Relaxed point defects in ScIn3S6 (I41/amd)

Each is one defect in a periodic cell, named by the atoms that it adds and removes. Nearby atoms may have rearranged, and its site needn't be the most stable one. Unless it was free, the lattice is the bulk crystal's, which may come from another functional.

One S vacancy (In24S47Sc8, charge +2), relaxed in r2SCAN+rVV10:
79
Lattice="-7.5527 -7.5527 0 7.5527 -7.5527 0 -3.7763 -3.7763 16.3933" pbc="T T T"
S -1.789 -9.467 0.016
S 1.791 -9.468 0.015
Sc 0.002 -7.551 -0.002
S -1.805 -5.666 0.038
S 1.807 -5.664 0.032
Sc -0.001 -3.778 0.016
S -1.772 -13.277 0.066
S 1.782 -13.271 0.064
In -3.806 -9.356 1.407
In 3.807 -9.354 1.408
S 0.005 -11.563 2.586
S 0.006 -7.541 2.582
S 0.007 -3.834 2.578
In -2.01 -12.958 2.702
In 2.017 -12.964 2.7
In -1.699 -5.689 2.744
In 1.713 -5.691 2.735
S -3.845 -7.348 2.845
S 3.852 -7.346 2.845
S -3.911 -11.358 2.855
S -3.637 -3.809 2.852
S -2.057 -13.216 5.312
S -5.491 -5.666 5.312
S -2.069 -5.68 5.355
S 2.074 -5.677 5.354
In -3.793 -7.723 5.543
In 3.794 -7.718 5.544
In -3.824 -11.167 5.586
In 3.826 -11.169 5.578
S -1.963 -9.462 5.624
S 1.968 -9.463 5.615
S -5.652 -9.425 5.66
S 5.652 -9.424 5.654
In 0.002 -13.21 6.701
In 0.003 -5.663 6.718
S -3.778 -11.25 8.224
S 3.785 -11.253 8.217
S -7.55 -11.249 8.214
S -0.001 -11.248 8.197
Sc -9.43 -9.436 8.221
Sc -5.67 -9.438 8.23
Sc -1.884 -9.441 8.206
Sc 1.889 -9.448 8.196
S -7.55 -7.624 8.207
S -3.777 -7.641 8.202
S 0.008 -7.649 8.192
S 3.777 -7.639 8.204
In -3.777 -13.233 9.714
In -3.775 -5.682 9.711
S -9.404 -9.46 10.781
S 1.852 -9.466 10.761
S -5.717 -9.445 10.793
S -1.829 -9.45 10.773
In -7.552 -11.179 10.902
In 0.001 -11.183 10.895
In -7.571 -7.733 10.899
In 0.023 -7.736 10.885
S 1.69 -13.249 11.027
S -1.687 -5.694 11.024
S -5.845 -13.234 11.055
S -1.71 -13.232 11.058
S -0.028 -14.97 13.587
S -7.573 -11.537 13.572
S 0.018 -11.533 13.569
S 0.026 -7.426 13.578
In -5.537 -5.734 13.634
In -2.018 -5.744 13.625
S -3.773 -3.833 13.567
In -5.521 -13.238 13.677
In -2.043 -13.234 13.672
S -3.779 -15.1 13.833
S -3.783 -11.414 13.837
S -3.781 -7.526 13.836
In -7.538 -9.483 14.919
In -0.004 -9.483 14.922
Sc 3.785 -11.294 15.945
Sc -3.776 -15.112 16.326
S -5.502 -5.585 16.381
S -2.043 -5.595 16.374

One Sc vacancy (In24S48Sc7, charge -3), relaxed in r2SCAN+rVV10:
79
Lattice="-7.5527 -7.5527 0 7.5527 -7.5527 0 -3.7763 -3.7763 16.3933" pbc="T T T"
S -1.764 -5.639 0.003
S 1.762 -5.637 -0.001
Sc -0.002 -3.627 0.027
S 1.767 -1.799 0.038
S -1.767 -1.793 0.052
In -3.806 -9.515 1.4
In 3.8 -9.521 1.403
In 1.688 -13.379 2.54
S 0.002 -11.442 2.513
In -1.68 -13.378 2.556
S 0.001 -7.507 2.568
S 0.004 -3.839 2.618
In -1.746 -5.666 2.664
In 1.748 -5.669 2.66
S -3.731 -11.552 2.824
S -3.737 -7.45 2.83
S 3.737 -7.451 2.828
S -3.819 -4 2.83
S -7.547 -7.556 2.984
S 2.054 -5.671 5.35
S -2.098 -13.199 5.366
In -3.751 -11.185 5.45
In 3.79 -7.703 5.449
S -2.053 -5.671 5.351
S -5.45 -5.646 5.367
In 3.751 -11.191 5.467
In -3.792 -7.698 5.464
S -5.598 -9.467 5.633
S 5.597 -9.474 5.637
S -1.935 -9.421 5.641
S 1.935 -9.427 5.642
In 0.003 -13.237 6.634
In 0 -5.673 6.698
S -0.001 -11.259 8.18
S -7.549 -11.248 8.201
S -3.779 -11.243 8.184
S 3.779 -11.24 8.215
Sc 1.882 -9.452 8.194
Sc -5.659 -9.432 8.193
Sc -1.888 -9.443 8.194
S -7.553 -7.644 8.174
S -3.773 -7.627 8.209
S 0.003 -7.642 8.204
S 3.773 -7.637 8.187
Sc -1.888 -1.889 8.194
In -3.774 -13.213 9.69
In -3.777 -5.648 9.754
S -5.709 -9.458 10.745
S -1.838 -9.463 10.746
S -9.371 -9.412 10.752
S 1.826 -9.42 10.754
In -7.564 -11.183 10.938
In 0.017 -11.188 10.923
In -7.525 -7.694 10.923
In -0.02 -7.701 10.938
S -5.827 -13.214 11.04
S -1.722 -13.214 11.037
S 1.676 -13.24 11.021
S -1.675 -5.688 11.022
S -3.78 -3.781 13.407
S 0.042 -14.884 13.559
S -7.509 -11.435 13.56
S -0.042 -11.434 13.559
S -0.042 -7.332 13.564
In -5.52 -13.214 13.731
In -2.032 -13.217 13.724
S -3.778 -15.048 13.771
S -3.775 -11.372 13.822
In -2.095 -5.513 13.828
S -3.782 -7.441 13.877
In -5.467 -5.504 13.851
In -7.575 -9.366 14.984
In 0.029 -9.369 14.989
S -5.542 -17.087 16.347
S -2.006 -17.091 16.337
Sc -3.772 -15.258 16.362
S -5.537 -13.248 16.391
S -2.012 -13.245 16.385
Sc -3.777 -11.33 16.391

One Sc vacancy (In24S48Sc7, charge -2, atomic moments summing to 0.6 μB), relaxed in r2SCAN+rVV10:
79
Lattice="-7.5527 -7.5527 0 7.5527 -7.5527 0 -3.7763 -3.7763 16.3933" pbc="T T T"
S -1.761 -5.631 0.011
S 1.76 -5.629 0.006
S -5.813 -9.318 0.091
Sc -0.002 -3.637 0.052
S -1.741 -1.763 0.095
In -3.792 -9.518 1.4
In 3.789 -9.523 1.401
In -1.721 -13.383 2.493
S 0.003 -11.495 2.496
In -5.828 -5.835 2.488
S 0 -7.502 2.565
S 0.001 -3.838 2.632
In -1.749 -5.665 2.682
In 1.748 -5.666 2.676
S -3.731 -11.557 2.811
S -3.741 -7.453 2.823
S 3.74 -7.452 2.819
S -3.823 -4.003 2.819
S -7.552 -7.585 2.922
S -2.064 -13.228 5.324
S -5.483 -5.674 5.328
S -2.066 -5.677 5.353
S 2.065 -5.674 5.351
In -3.733 -11.201 5.453
In 3.735 -11.202 5.467
In -3.796 -7.71 5.472
In 3.794 -7.709 5.459
S -5.594 -9.484 5.63
S 5.592 -9.482 5.634
S -1.931 -9.429 5.639
S 1.931 -9.432 5.64
In 0.004 -13.228 6.659
In -0.002 -5.67 6.692
S -7.555 -11.252 8.203
S -3.772 -11.254 8.181
S 0.005 -11.252 8.188
S 3.772 -11.243 8.206
Sc -5.661 -9.445 8.19
Sc -1.888 -9.442 8.195
Sc 1.886 -9.439 8.198
S -7.547 -7.641 8.185
S -3.779 -7.633 8.202
S -0.004 -7.632 8.209
S 3.78 -7.633 8.186
Sc -1.888 -1.889 8.194
In -3.772 -13.217 9.698
In -3.778 -5.657 9.73
S -5.704 -9.455 10.749
S -1.841 -9.456 10.752
S -9.369 -9.404 10.754
S 1.82 -9.403 10.759
In -7.57 -11.176 10.927
In 0.022 -11.177 10.917
In -7.508 -7.686 10.922
In -0.039 -7.685 10.936
S -5.839 -13.21 11.038
S -1.708 -13.21 11.036
S 1.707 -13.213 11.06
S -1.71 -5.658 11.064
S 3.777 -11.299 13.468
S 0.046 -14.88 13.57
S -7.513 -11.433 13.568
S -0.036 -11.433 13.566
S -0.043 -7.327 13.576
In -5.521 -13.217 13.713
In -2.03 -13.218 13.707
S -3.777 -15.05 13.756
S -3.776 -11.377 13.822
In 2.052 -13.049 13.9
S -3.778 -7.389 13.891
In -2.054 -5.502 13.892
In -7.563 -9.362 14.985
In 0.016 -9.366 14.988
S -2.033 -17.121 16.291
Sc -3.772 -15.248 16.336
S 2.039 -9.567 16.293
S -5.534 -13.256 16.383
S -2.014 -13.252 16.378
Sc -3.776 -11.33 16.39

One In vacancy (In23S48Sc8, charge -3), loosely relaxed in r2SCAN+rVV10:
79
Lattice="-7.5527 -7.5527 0 7.5527 -7.5527 0 -3.7763 -3.7763 16.3933" pbc="T T T"
Sc 0.004 -15.086 0.016
S -1.804 -13.22 0.039
S 1.811 -13.216 0.038
Sc 0.005 -11.349 0.016
In -3.774 -9.441 1.475
In 3.779 -9.441 1.478
S 0.011 -7.492 2.528
S 0.004 -3.833 2.526
S 0.004 -15.058 2.558
S 0.007 -11.379 2.559
In -1.74 -5.666 2.732
In 1.758 -5.659 2.727
S -3.771 -11.49 2.818
S -3.767 -7.394 2.816
S 3.78 -7.393 2.817
S -3.767 -3.94 2.815
In -1.717 -13.217 2.9
In 1.731 -13.221 2.894
S -2.024 -5.672 5.339
S 2.032 -5.668 5.34
S -2.053 -13.223 5.405
S -5.493 -5.671 5.403
In -3.679 -11.237 5.537
In 3.68 -11.237 5.529
In -3.876 -7.661 5.525
In 3.882 -7.66 5.523
S -5.583 -9.538 5.636
S -1.973 -9.356 5.635
S 1.976 -9.356 5.633
S -1.967 -1.986 5.638
In 0.003 -5.669 6.702
S -7.551 -11.271 8.228
S -3.8 -11.23 8.222
S 0.003 -11.216 8.164
S 3.795 -11.23 8.218
Sc -1.827 -9.51 8.188
Sc 1.828 -9.505 8.188
Sc -9.378 -9.383 8.193
Sc -5.729 -9.379 8.192
S -7.553 -7.669 8.157
S -3.756 -7.659 8.217
S 3.76 -7.657 8.215
S -0.001 -7.621 8.23
In -3.749 -13.224 9.649
In -3.801 -5.669 9.647
In 0.004 -11.156 10.712
In -7.55 -7.732 10.708
S -9.408 -9.464 10.798
S -5.694 -9.462 10.797
S -1.845 -9.42 10.792
S 1.852 -9.42 10.792
In -7.55 -11.166 10.887
In 0.002 -7.71 10.887
S -5.823 -13.218 11.045
S -1.705 -13.222 11.028
S 1.708 -13.221 11.027
S -1.727 -5.66 11.044
S 0.002 -14.95 13.504
S -0.001 -11.49 13.506
In -2.017 -13.236 13.646
S -7.551 -11.501 13.563
S -0.002 -7.384 13.566
In -5.508 -13.234 13.67
In -5.539 -5.651 13.652
In -2.048 -5.654 13.665
S -3.769 -15.066 13.834
S -3.769 -11.4 13.806
S -3.787 -7.488 13.804
S -3.785 -3.821 13.834
In 0.04 -9.468 14.898
In -7.586 -9.419 14.898
S -5.566 -13.219 16.376
S -1.969 -13.223 16.362
Sc -3.766 -11.326 16.37
S -5.581 -9.446 16.372
S -1.968 -9.437 16.369
Sc -3.782 -7.558 16.367
S -5.578 -5.659 16.363
S -1.98 -5.667 16.373

One interstitial S atom (In24S49Sc8, charge -2), loosely relaxed in r2SCAN+rVV10:
81
Lattice="-7.5527 -7.5527 0 7.5527 -7.5527 0 -3.7763 -3.7763 16.3933" pbc="T T T"
S 1.77 -9.488 0.003
S 1.792 -5.722 0.049
Sc -0.122 -3.865 0.007
S -1.781 -1.877 0.024
Sc 0.004 -7.583 0.058
S -1.806 -5.738 0.088
S -4.803 -7.07 0.576
In 3.776 -9.479 1.466
In -3.869 -9.257 1.456
S 0.148 -11.553 2.482
S -7.559 -7.611 2.541
In -1.689 -13.288 2.638
S 0.105 -7.514 2.627
S -0.042 -3.859 2.616
In -5.708 -5.905 2.744
In 1.783 -5.596 2.674
S -3.725 -11.441 2.808
S 3.785 -7.401 2.847
In -1.699 -5.754 2.82
S -3.768 -4.002 2.838
S -3.566 -7.509 3.308
S -2.033 -13.206 5.328
In 3.751 -11.155 5.442
In -3.711 -11.126 5.428
S -5.467 -5.66 5.433
S 2.106 -5.622 5.365
In 3.765 -7.682 5.472
S -2.002 -5.596 5.501
S 5.595 -9.422 5.622
S -5.548 -9.418 5.712
S 1.924 -9.421 5.654
S -1.829 -9.481 5.777
In -3.652 -7.679 5.779
In -0.001 -13.171 6.715
In 0.083 -5.643 6.762
Sc -1.89 -16.963 8.175
S -7.565 -11.212 8.236
S -3.768 -11.247 8.202
S 3.782 -11.226 8.186
Sc -5.664 -9.456 8.243
Sc 1.901 -9.43 8.22
S -7.55 -7.624 8.2
S 0.02 -7.635 8.24
S 3.775 -7.609 8.188
S 0.038 -11.259 8.286
Sc -1.856 -9.486 8.292
S -3.755 -7.665 8.354
In -3.792 -13.202 9.714
In -3.802 -5.59 9.736
S -1.903 -16.953 10.735
S -5.769 -9.436 10.796
S -1.787 -9.444 10.834
S 1.891 -9.439 10.782
In -7.641 -11.144 10.929
In -7.596 -7.686 10.909
In 0.061 -7.705 10.948
S 1.683 -13.229 11.043
S -5.892 -13.148 10.975
In 0.048 -11.169 11.007
S -1.73 -5.694 11.031
S -1.738 -13.197 11.054
S -7.652 -11.47 13.51
S -0.036 -7.406 13.543
S -0.068 -14.937 13.552
S -0.017 -11.512 13.592
S -4.097 -14.791 13.695
In -2.115 -13.225 13.716
In -5.567 -12.845 13.661
In -2.17 -5.969 13.663
S -3.812 -4.067 13.725
S -3.964 -7.728 13.805
In -5.6 -5.791 13.775
S -3.669 -11.217 13.876
In -0.041 -9.436 14.933
In -7.617 -9.472 15.018
S -2.508 -16.676 15.3
Sc -3.95 -15.082 16.332
Sc -11.009 -11.307 16.3
S -2.056 -6.041 16.288
S -5.627 -13.156 16.387
S 1.95 -9.533 16.386

One interstitial Sc atom (In24S48Sc9, charge +3), relaxed in r2SCAN+rVV10:
81
Lattice="-7.5527 -7.5527 0 7.5527 -7.5527 0 -3.7763 -3.7763 16.3933" pbc="T T T"
S -1.799 -13.197 0.032
S 1.796 -13.195 0.029
S -1.8 -5.688 0.031
S 1.797 -5.687 0.032
S -1.784 -1.89 0.008
S 1.782 -1.89 0.005
In -3.784 -9.442 1.429
In 3.779 -9.442 1.428
S 0.004 -15.014 2.587
S 0 -11.364 2.558
S 0 -7.515 2.559
S 0.004 -3.869 2.585
In -1.8 -13.289 2.69
In 1.805 -13.286 2.686
In -1.802 -5.589 2.688
In 1.804 -5.597 2.69
S -3.72 -11.475 2.856
S -3.721 -7.41 2.855
S 3.723 -7.412 2.855
S -3.832 -3.921 2.856
Sc -0.001 -9.44 4.09
S -2.036 -13.174 5.341
S -2.034 -5.718 5.339
S 2.036 -5.717 5.341
S -5.515 -5.619 5.341
In -3.836 -11.246 5.512
In 3.839 -11.249 5.517
In -3.838 -7.648 5.503
In 3.835 -7.649 5.507
S -5.567 -9.447 5.607
S -1.91 -9.445 5.645
S 1.91 -9.447 5.647
S 5.567 -9.445 5.611
In 0.001 -13.223 6.762
In -0.002 -5.661 6.763
Sc -1.893 -16.993 8.227
S -7.55 -11.227 8.19
S -3.754 -11.242 8.164
S 0.003 -11.231 8.228
S 3.754 -11.241 8.167
Sc -5.654 -9.437 8.226
S -7.55 -7.654 8.193
S 0 -7.654 8.229
S -3.75 -7.641 8.162
S 3.753 -7.642 8.163
Sc -1.884 -9.442 8.348
Sc 1.885 -9.441 8.351
In -3.776 -13.217 9.687
In -3.776 -5.667 9.689
S -9.4 -9.431 10.763
S -5.699 -9.445 10.762
S -1.843 -9.446 10.833
S 1.847 -9.433 10.837
In -7.558 -11.162 10.909
In 0.01 -11.186 10.945
In -7.542 -7.716 10.91
In -0.006 -7.694 10.944
S -5.85 -13.209 11.016
S -1.702 -13.223 11.015
S 1.716 -13.224 11.034
S -1.713 -5.656 11.033
S 0.004 -14.939 13.557
In -5.529 -13.208 13.649
In -2.03 -13.23 13.643
S -7.56 -11.498 13.554
S 0.004 -11.511 13.575
S -0.009 -7.373 13.576
In -5.507 -5.672 13.68
In -2.053 -5.659 13.674
S -3.787 -15.062 13.752
S -3.771 -11.376 13.756
S -3.774 -7.512 13.821
S -3.786 -3.82 13.823
In -7.555 -9.442 14.908
In -0.002 -9.442 14.91
Sc -3.778 -15.103 16.235
Sc -3.776 -11.332 16.24
S -5.559 -13.216 16.37
S -1.995 -13.22 16.365
Sc 3.776 -11.324 16.36
Sc -3.779 -7.562 16.357

One interstitial In atom (In25S48Sc8, charge +3), relaxed in r2SCAN+rVV10:
81
Lattice="-7.5527 -7.5527 0 7.5527 -7.5527 0 -3.7763 -3.7763 16.3933" pbc="T T T"
S -1.796 -13.192 0.035
S 1.795 -13.193 0.03
S -1.798 -5.692 0.035
S 1.796 -5.689 0.033
S -1.784 -1.89 0.005
S 1.782 -1.89 0
In -3.788 -9.442 1.429
In 3.783 -9.444 1.429
S 0.003 -15.016 2.578
S 0 -11.373 2.556
S 0.001 -7.508 2.558
S 0.005 -3.869 2.577
In -1.797 -13.289 2.696
In 1.802 -13.287 2.688
In -1.798 -5.592 2.695
In 1.803 -5.599 2.693
S -3.727 -11.476 2.853
S -3.728 -7.408 2.852
S 3.731 -7.412 2.856
S -3.824 -3.923 2.856
In 0.001 -9.442 4.103
S -2.034 -13.173 5.342
S -2.036 -5.717 5.342
S 2.036 -5.718 5.343
S -5.514 -5.615 5.342
In -3.855 -11.244 5.503
In 3.858 -11.242 5.511
In -3.858 -7.648 5.498
In 3.857 -7.647 5.504
S -5.589 -9.447 5.619
S -1.943 -9.444 5.636
S 1.942 -9.444 5.64
S 5.592 -9.443 5.623
In 0.003 -13.229 6.762
In -0.001 -5.655 6.763
Sc -1.892 -16.992 8.234
S -7.55 -11.23 8.2
S -3.755 -11.24 8.159
S 0.004 -11.227 8.218
S 3.755 -11.239 8.166
Sc -5.654 -9.438 8.234
S -7.548 -7.651 8.203
S -0.002 -7.659 8.219
S -3.751 -7.642 8.159
S 3.753 -7.643 8.162
Sc -1.882 -9.444 8.347
Sc 1.882 -9.441 8.353
In -3.776 -13.216 9.683
In -3.777 -5.667 9.684
S -9.4 -9.433 10.769
S -5.698 -9.448 10.769
S -1.843 -9.446 10.829
S 1.845 -9.432 10.835
In -7.559 -11.163 10.913
In 0.01 -11.187 10.945
In -7.54 -7.718 10.916
In -0.01 -7.692 10.943
S -5.852 -13.211 11.014
S -1.701 -13.222 11.013
S 1.715 -13.223 11.033
S -1.715 -5.658 11.031
S 0.003 -14.937 13.559
In -5.533 -13.209 13.647
In -2.031 -13.229 13.64
S -7.561 -11.499 13.557
S 0.002 -11.511 13.575
S -0.011 -7.374 13.576
In -5.506 -5.671 13.681
In -2.056 -5.66 13.673
S -3.788 -15.061 13.751
S -3.774 -11.377 13.754
S -3.775 -7.514 13.819
S -3.785 -3.818 13.821
In -7.553 -9.443 14.912
In 0 -9.443 14.915
Sc -3.777 -15.097 16.232
Sc -3.775 -11.337 16.236
S -5.558 -13.215 16.372
S -1.995 -13.219 16.368
Sc 3.776 -11.322 16.359
Sc -3.779 -7.564 16.355

One interstitial In atom (In25S48Sc8, charge +1), loosely relaxed in r2SCAN+rVV10:
81
Lattice="-7.5527 -7.5527 0 7.5527 -7.5527 0 -3.7763 -3.7763 16.3933" pbc="T T T"
S -1.794 -13.234 0.011
S -1.776 -9.443 0.015
S 1.816 -5.667 -0.001
S -1.788 -5.65 0.009
In 3.762 -9.441 1.447
In -3.817 -9.443 1.476
S -0.023 -11.53 2.538
S -0.024 -7.349 2.536
S 0.073 -3.734 2.547
S -7.486 -7.6 2.551
In -1.743 -13.403 2.732
In -5.744 -5.799 2.682
In -1.744 -5.475 2.731
In 1.813 -5.535 2.682
S -3.689 -11.489 2.84
S -3.691 -7.395 2.839
S 3.783 -7.396 2.882
S -3.775 -3.936 2.88
In 1.301 -9.44 3.305
S -5.437 -5.653 5.347
S 2.116 -5.68 5.35
S -1.985 -13.212 5.392
S -1.982 -5.677 5.39
In -3.711 -11.169 5.478
In -3.705 -7.72 5.473
S -5.544 -9.443 5.623
S -1.847 -9.446 5.628
In 3.879 -7.658 5.604
In -3.674 -3.678 5.602
S 5.653 -9.444 5.663
S 2.006 -9.445 5.816
In 0.079 -13.217 6.748
In 0.079 -5.666 6.75
S -7.506 -11.235 8.216
S -3.731 -11.243 8.176
S 0.046 -11.241 8.247
S 3.804 -11.244 8.249
Sc -9.397 -9.442 8.247
Sc -5.615 -9.437 8.201
Sc -1.843 -9.439 8.212
S -7.51 -7.645 8.216
S -3.728 -7.635 8.175
S 0.052 -7.645 8.243
S 3.8 -7.644 8.25
Sc 1.923 -9.447 8.415
In -3.758 -13.181 9.71
In -3.751 -5.706 9.716
S -9.339 -9.443 10.792
S -5.644 -9.439 10.766
S -1.827 -9.439 10.772
In -7.487 -11.164 10.918
In -0.003 -11.176 10.949
S 1.863 -9.447 10.904
In -7.489 -7.718 10.916
In 0.006 -7.706 10.94
S -5.825 -13.222 11.042
S -1.687 -13.228 11.03
S 1.731 -13.216 11.047
S -1.681 -5.657 11.035
S -7.551 -11.501 13.55
S -0.004 -14.933 13.551
In -2.068 -13.234 13.635
S -0.017 -11.518 13.568
S -0.008 -7.376 13.566
In -2.059 -5.661 13.645
In -5.537 -13.216 13.706
In -5.519 -5.669 13.697
S -3.81 -15.077 13.775
S -3.797 -11.371 13.768
S -3.783 -7.51 13.798
S -3.789 -3.822 13.804
In -7.523 -9.441 14.892
In 0.026 -9.447 14.894
Sc -3.785 -15.13 16.293
S -2.003 -13.223 16.319
Sc -3.783 -11.313 16.287
Sc -3.759 -7.547 16.349
S -1.957 -5.662 16.327
S -1.955 -16.991 16.391
S -5.577 -5.663 16.391
Sc -3.758 -3.778 16.355

One interstitial In atom (In25S48Sc8, charge +2, atomic moments summing to 0.6 μB), loosely relaxed in r2SCAN+rVV10:
81
Lattice="-7.5527 -7.5527 0 7.5527 -7.5527 0 -3.7763 -3.7763 16.3933" pbc="T T T"
S -1.781 -13.225 0.035
S 1.837 -13.207 0.021
S 1.788 -9.447 0.015
S -1.773 -5.657 0.027
S 1.837 -5.676 0.021
In 3.86 -9.444 1.4
In -3.746 -9.443 1.458
S -0.032 -11.508 2.535
S -0.03 -7.377 2.53
S -7.539 -7.559 2.561
S 0.015 -3.774 2.558
In -1.816 -13.404 2.718
In -5.767 -5.797 2.704
In -1.815 -5.482 2.711
In 1.786 -5.536 2.703
S -3.703 -11.499 2.837
S -3.704 -7.387 2.837
S 3.698 -7.461 2.89
S -3.854 -3.875 2.887
In 1.024 -9.441 3.476
S -5.442 -5.65 5.345
S 2.11 -5.687 5.345
S -1.993 -13.213 5.36
S -1.99 -5.677 5.358
In -3.707 -11.176 5.491
In -3.699 -7.717 5.485
S -5.529 -9.443 5.611
S -1.83 -9.449 5.606
In 3.882 -7.656 5.595
In -3.672 -3.684 5.597
S 5.64 -9.447 5.654
S 1.994 -9.445 5.79
In 0.071 -13.217 6.743
In 0.071 -5.663 6.744
S -7.514 -11.233 8.205
S -3.729 -11.244 8.167
S 0.041 -11.241 8.24
S 3.791 -11.236 8.232
Sc -9.402 -9.438 8.245
Sc -5.619 -9.436 8.197
Sc -1.842 -9.44 8.209
S -7.516 -7.644 8.206
S -3.725 -7.635 8.163
S 0.044 -7.643 8.237
S 3.787 -7.647 8.233
Sc 1.911 -9.443 8.442
In -3.749 -13.188 9.704
In -3.742 -5.698 9.704
S -9.347 -9.442 10.785
S -5.655 -9.441 10.757
S -1.834 -9.441 10.765
In -7.498 -11.165 10.909
In -0.019 -11.184 10.946
S 1.849 -9.445 10.907
In -7.499 -7.719 10.91
In -0.016 -7.701 10.94
S -5.824 -13.224 11.031
S -1.683 -13.235 11.037
S 1.732 -13.214 11.03
S -1.683 -5.652 11.043
S 0.026 -14.933 13.561
S -7.518 -11.498 13.555
S 0.01 -11.519 13.579
S 0.018 -7.374 13.573
In -5.479 -5.665 13.649
In -5.504 -13.22 13.669
In -2.018 -13.24 13.663
In -2.016 -5.648 13.672
S -3.765 -15.075 13.776
S -3.752 -11.382 13.769
S -3.74 -7.5 13.804
S -3.754 -3.817 13.81
In -7.51 -9.442 14.902
In 0.042 -9.444 14.901
Sc -3.76 -15.127 16.272
Sc -11.282 -11.321 16.35
Sc -3.755 -11.311 16.264
Sc -3.723 -7.557 16.344
S -5.519 -13.217 16.388
S -5.521 -5.666 16.35
S -1.941 -5.659 16.377

S in place of one Sc atom (In24S49Sc7, charge -1), loosely relaxed in r2SCAN+rVV10:
80
Lattice="-7.5527 -7.5527 0 7.5527 -7.5527 0 -3.7763 -3.7763 16.3933" pbc="T T T"
Sc 0.09 -11.289 0.009
S 1.894 -5.697 0.009
S -1.997 -12.641 0.143
S -5.676 -9.432 0.129
Sc 0.241 -3.792 0.062
In -3.644 -9.552 1.454
In 3.786 -9.463 1.523
In -5.891 -5.925 2.477
S 0.154 -11.395 2.563
S 0.018 -7.503 2.555
S 0.063 -3.843 2.605
In -1.656 -13.171 2.722
In -1.717 -5.658 2.679
In 1.77 -5.696 2.74
S -0.158 -15.102 2.803
S -3.74 -7.431 2.806
S 3.791 -7.4 2.835
S -3.781 -4.004 2.782
S -3.728 -11.514 2.942
S -5.486 -5.676 5.291
S -2.065 -5.669 5.334
S -2.089 -13.196 5.416
In 3.715 -11.195 5.41
In -3.798 -7.702 5.447
S 2.067 -5.68 5.385
In -3.768 -11.17 5.536
In 3.794 -7.718 5.467
S -5.62 -9.454 5.646
S 5.587 -9.489 5.601
S 1.919 -9.419 5.632
S -1.938 -9.419 5.652
In 0.031 -13.212 6.657
In -0.019 -5.679 6.686
Sc -1.912 -1.919 8.149
S -7.565 -11.259 8.2
S 3.75 -11.26 8.151
S -3.785 -11.228 8.228
S -0.002 -11.247 8.198
Sc -5.677 -9.441 8.196
Sc -1.887 -9.433 8.197
Sc 1.876 -9.444 8.193
S -7.579 -7.655 8.153
S -3.782 -7.637 8.182
S -0.01 -7.618 8.235
S 3.768 -7.646 8.188
In -3.801 -13.232 9.683
In -3.726 -5.661 9.66
S -1.908 -17.011 10.719
S -5.77 -9.417 10.761
S -1.852 -9.415 10.769
S 1.826 -9.407 10.765
In -7.639 -7.715 10.817
S 1.702 -13.224 10.948
In -7.601 -11.17 10.91
In -0.003 -11.129 10.923
In -0.037 -7.657 10.932
S -5.856 -13.191 11.041
S -1.715 -13.192 11.01
S -1.776 -5.609 11.144
S -0.054 -14.998 13.48
S 0.044 -11.517 13.545
S 0.016 -7.353 13.544
In -5.547 -5.966 13.479
S -7.557 -11.456 13.572
In -5.5 -13.21 13.714
In -2.046 -13.148 13.662
S -3.737 -15.013 13.795
S -3.784 -11.33 13.792
S -3.629 -7.504 13.84
S 3.496 -11.474 14.022
In -1.967 -5.583 13.974
In 0.113 -9.433 14.892
In -7.544 -9.417 15.021
S 2.845 -11.559 16
S -2.036 -17.039 16.291
S -1.904 -13.156 16.346
S -5.568 -5.926 16.288
S -5.486 -13.066 16.368
Sc -3.708 -11.273 16.376
S -5.498 -9.345 16.389

S in place of one In atom (In23S49Sc8, charge +1), loosely relaxed in r2SCAN+rVV10:
80
Lattice="-7.5527 -7.5527 0 7.5527 -7.5527 0 -3.7763 -3.7763 16.3933" pbc="T T T"
S 1.793 -9.459 0.007
Sc -0.018 -7.574 -0.002
S 1.812 -5.676 0.002
S -1.798 -1.904 0.01
In -3.779 -9.425 1.454
In 3.774 -9.438 1.5
S -0.013 -11.362 2.536
S 0.021 -3.813 2.544
S 0.007 -15.04 2.555
S 0.005 -7.481 2.562
In -1.734 -13.204 2.705
In 1.733 -13.196 2.685
In -1.728 -5.643 2.699
In 1.753 -5.647 2.711
S -3.765 -11.472 2.843
S -3.776 -7.364 2.826
S 3.785 -7.369 2.85
S -3.78 -3.939 2.858
S -2.046 -13.172 5.376
S -5.504 -5.62 5.368
S -2.069 -5.638 5.363
S 2.082 -5.635 5.372
In -3.75 -11.14 5.501
In 3.754 -11.15 5.519
In -3.776 -7.668 5.476
In 3.785 -7.667 5.5
S -5.586 -9.416 5.636
S -1.896 -9.392 5.607
S 1.904 -9.394 5.614
S 5.589 -9.421 5.646
In 0.002 -5.685 6.707
In 0.004 -13.175 6.75
S -7.545 -11.21 8.149
Sc -1.852 -9.299 8.089
Sc 1.851 -9.304 8.096
Sc -1.892 -16.96 8.214
S -3.69 -11.147 8.238
S 3.698 -11.144 8.249
Sc -5.644 -9.405 8.206
S -7.546 -7.609 8.229
S -3.774 -7.582 8.196
S 3.779 -7.59 8.206
S 0 -11.165 8.265
S 0.002 -7.585 8.286
In -3.808 -13.138 9.691
In -3.744 -5.591 9.695
In -7.546 -11.254 10.813
S -9.393 -9.487 10.771
S -5.703 -9.482 10.766
In 0.001 -11.422 10.872
S -1.651 -9.374 10.931
S 1.653 -9.375 10.937
In -7.55 -7.781 10.929
S -1.746 -13.28 11.049
S 1.745 -13.281 11.05
S -5.832 -13.243 11.01
S -1.717 -5.692 11.007
S 0.001 -8.137 11.198
S -0.004 -7.615 13.307
In -5.409 -13.085 13.535
S -7.554 -11.573 13.521
S -0.001 -11.587 13.53
In -2.149 -5.543 13.525
S -0.003 -14.992 13.558
In -2.03 -13.266 13.73
In -5.53 -5.716 13.737
S -3.828 -15.03 13.792
S -3.669 -11.32 13.817
S 3.667 -11.327 13.809
S -3.733 -7.483 13.797
In -0.004 -9.567 14.909
In -7.548 -9.514 14.903
S -5.612 -13.233 16.291
S -1.94 -5.676 16.287
S -5.594 -17.008 16.391
S -1.985 -17 16.367
Sc -3.805 -15.114 16.372
S -5.565 -9.442 16.376
Sc -3.749 -7.552 16.378
Sc -3.763 -3.794 16.382
